Relaxed surfaces of V3SnC (Pm-3m)

Miller indices refer to the conventional cell with roughly a = 4.1 Å. A slab's termination, or an adsorbate's site, needn't be the most stable one. Unless it was free, the lattice is the bulk crystal's, which may come from another functional.

A (100) slab (3 C, 3 Sn and 9 V atoms, net moment 6.7 μB), relaxed in r2SCAN with the first 5 atoms held:
15
Lattice="3.9974 0 0 0 4.1423 0 0 0 24.9158" pbc="T T F"
Sn 0 0 11.422
V 1.999 2.071 11.422
V 1.999 0 13.494
V 0 2.071 13.494
C 1.999 2.071 13.494
Sn 0 0 7.211
V 1.999 2.071 7.381
V 1.999 0 9.344
V 0 2.071 9.329
C 1.999 2.071 9.376
Sn 0 0 15.566
V 1.999 2.071 15.558
V 0 2.071 17.516
V 1.999 0 17.558
C 1.999 2.071 17.815

A (310) slab (16 C, 16 Sn and 48 V atoms, net moment 13.3 μB), relaxed in r2SCAN:
80
Lattice="7.9949 0 0 0 13.0992 0 0 0 25.0394" pbc="T T F"
V 1.999 4.424 7.687
V 1.999 10.911 7.674
C 1.999 2.478 7.806
Sn 4.042 9.201 7.928
Sn 7.95 9.201 7.928
C 5.996 2.469 7.999
V 4.053 2.691 8.206
V 7.939 2.691 8.206
V 1.999 0.667 8.634
V 1.999 7.353 8.619
V 5.996 0.59 8.748
V 5.996 7.493 8.76
C 5.996 11.691 9.003
Sn 4.074 5.309 9.199
Sn 7.918 5.309 9.199
V 4.056 11.735 9.297
V 7.937 11.735 9.297
C 1.999 11.836 9.309
V 1.999 3.275 9.94
V 5.996 9.872 9.931
V 5.996 3.304 9.951
V 1.999 9.831 9.986
C 1.999 7.8 10.54
Sn 0.008 1.289 10.587
Sn 3.99 1.289 10.587
V 4 7.87 10.554
V 7.992 7.87 10.554
C 5.996 7.887 10.683
V 5.996 12.395 11.128
V 1.999 5.839 11.193
V 5.996 5.885 11.222
V 1.999 12.425 11.228
C 1.999 3.916 11.929
C 5.996 3.944 11.879
V 0.011 3.952 11.87
V 3.987 3.952 11.87
Sn 4.005 10.482 11.875
Sn 7.987 10.482 11.875
V 1.999 1.943 12.534
V 5.996 1.987 12.506
V 1.999 8.484 12.455
V 5.996 8.545 12.584
C 5.996 0.013 13.11
Sn 0.008 6.547 13.164
Sn 3.989 6.547 13.164
C 1.999 13.085 13.161
V 4.008 13.077 13.17
V 7.984 13.077 13.17
V 5.996 4.604 13.811
V 1.999 11.144 13.818
V 5.996 11.19 13.846
V 1.999 4.634 13.911
C 1.999 9.142 14.357
Sn 4.005 2.641 14.452
Sn 7.987 2.641 14.452
V 0.003 9.159 14.485
V 3.995 9.159 14.485
C 5.996 9.229 14.499
V 1.999 0.626 15.088
V 5.996 0.655 15.099
V 1.999 7.157 15.109
V 5.996 7.198 15.053
C 5.996 5.193 15.73
V 0.058 5.294 15.742
V 3.939 5.294 15.742
Sn 0.077 11.72 15.841
Sn 3.92 11.72 15.841
C 1.999 5.338 16.037
V 1.999 3.34 16.292
V 1.999 9.536 16.279
V 5.996 3.262 16.405
V 5.996 9.676 16.42
V 0.056 1.238 16.833
V 3.941 1.238 16.833
C 1.999 1.461 17.04
Sn 0.045 7.828 17.112
Sn 3.952 7.828 17.112
C 5.996 1.451 17.234
V 5.996 6.118 17.365
V 5.996 12.605 17.353

A (111) slab (10 C, 10 Sn and 30 V atoms, net moment 21.9 μB), relaxed in r2SCAN:
50
Lattice="5.8581 0 0 0 9.9114 0 0 0 26.3734" pbc="T T F"
C 0 0.211 7.555
Sn 0 3.502 8.324
V 0 8.424 8.445
Sn 2.929 8.397 8.391
V 1.485 0.964 8.465
V 4.373 0.964 8.465
V 2.929 3.408 8.506
V 1.446 5.928 8.529
V 4.412 5.928 8.529
C 0 6.835 9.616
C 2.929 1.85 9.657
Sn 0 0.235 10.828
V 2.929 0.226 10.823
V 1.443 2.706 10.841
V 4.415 2.706 10.841
V 0 5.2 10.826
Sn 2.929 5.18 10.801
V 1.47 7.692 10.841
V 4.388 7.692 10.841
C 0 3.579 12.021
C 2.929 8.537 12.015
V 0 1.972 13.195
Sn 2.929 1.966 13.191
V 1.465 4.447 13.187
V 4.394 4.447 13.187
Sn 0 6.928 13.182
V 2.929 6.922 13.179
V 1.465 9.403 13.187
V 4.394 9.403 13.187
C 0 0.358 14.359
C 2.929 5.315 14.353
V 1.459 1.202 15.533
V 4.4 1.202 15.533
V 2.929 3.694 15.548
V 1.486 6.188 15.532
V 4.372 6.188 15.532
Sn 2.929 8.659 15.546
Sn 0 3.714 15.573
V 0 8.668 15.55
C 0 7.045 16.717
C 2.929 2.059 16.757
V 1.483 2.966 17.844
V 4.375 2.966 17.844
V 2.929 0.47 17.928
V 0 5.487 17.867
V 1.444 7.93 17.908
V 4.414 7.93 17.908
Sn 0 0.497 17.982
Sn 2.929 5.392 18.05
C 2.929 8.683 18.818

A (211) slab (14 C, 14 Sn and 42 V atoms, net moment 17.7 μB), relaxed in r2SCAN:
70
Lattice="5.7566 0 0 0.4098 14.1782 0 0 0 26.3256" pbc="T T F"
V 4.244 0.096 7.496
V 1.333 0.117 7.575
Sn 5.713 2.498 7.96
C 6.058 12.994 7.96
Sn 5.943 9.599 8.068
V 2.867 2.475 8.206
V 3.042 9.732 8.19
C 5.784 5.916 8.369
V 1.511 4.821 8.956
V 4.374 4.799 8.964
V 1.634 11.926 8.977
V 4.605 11.942 8.99
Sn 2.959 7.182 9.747
V 5.851 7.245 9.709
V 5.679 0.064 9.807
C 2.878 3.661 9.801
C 3.09 10.765 9.823
Sn 2.801 0.104 9.865
V 1.352 2.491 10.64
V 4.486 9.535 10.631
V 1.589 9.55 10.648
V 4.279 2.48 10.668
C 5.664 1.292 11.482
V 2.875 4.854 11.509
Sn 5.751 4.857 11.475
C 5.845 8.382 11.461
V 3.112 11.913 11.515
Sn 5.975 11.924 11.494
V 1.287 0.142 12.32
V 4.189 0.121 12.337
V 1.487 7.218 12.281
V 4.352 7.206 12.3
C 3.087 13.14 13.147
Sn 2.776 2.507 13.163
V 5.654 2.507 13.163
C 2.874 6.052 13.179
Sn 2.981 9.596 13.163
V 5.859 9.596 13.163
V 1.363 4.892 13.988
V 4.264 4.871 14.005
V 1.609 11.986 14.025
V 4.474 11.974 14.045
V 2.677 0.159 14.817
C 5.644 3.721 14.844
V 2.849 7.279 14.81
Sn 5.743 7.268 14.831
Sn 5.557 0.157 14.851
C 5.873 10.809 14.865
V 1.273 2.533 15.657
V 4.2 2.522 15.685
V 4.372 9.641 15.678
V 1.476 9.656 15.695
C 2.674 1.352 16.525
Sn 2.751 4.91 16.461
V 5.629 4.95 16.519
C 2.871 8.426 16.503
V 5.867 11.947 16.617
Sn 3.003 12.009 16.579
V 1.356 7.249 17.335
V 4.328 7.265 17.349
V 1.178 0.214 17.362
V 4.041 0.192 17.369
C 5.934 13.275 17.956
V 2.685 2.538 18.119
V 2.919 9.459 18.136
Sn 5.775 9.592 18.258
Sn 5.595 2.515 18.366
C 5.66 6.197 18.365
V 1.308 4.918 18.829
V 4.219 4.896 18.75
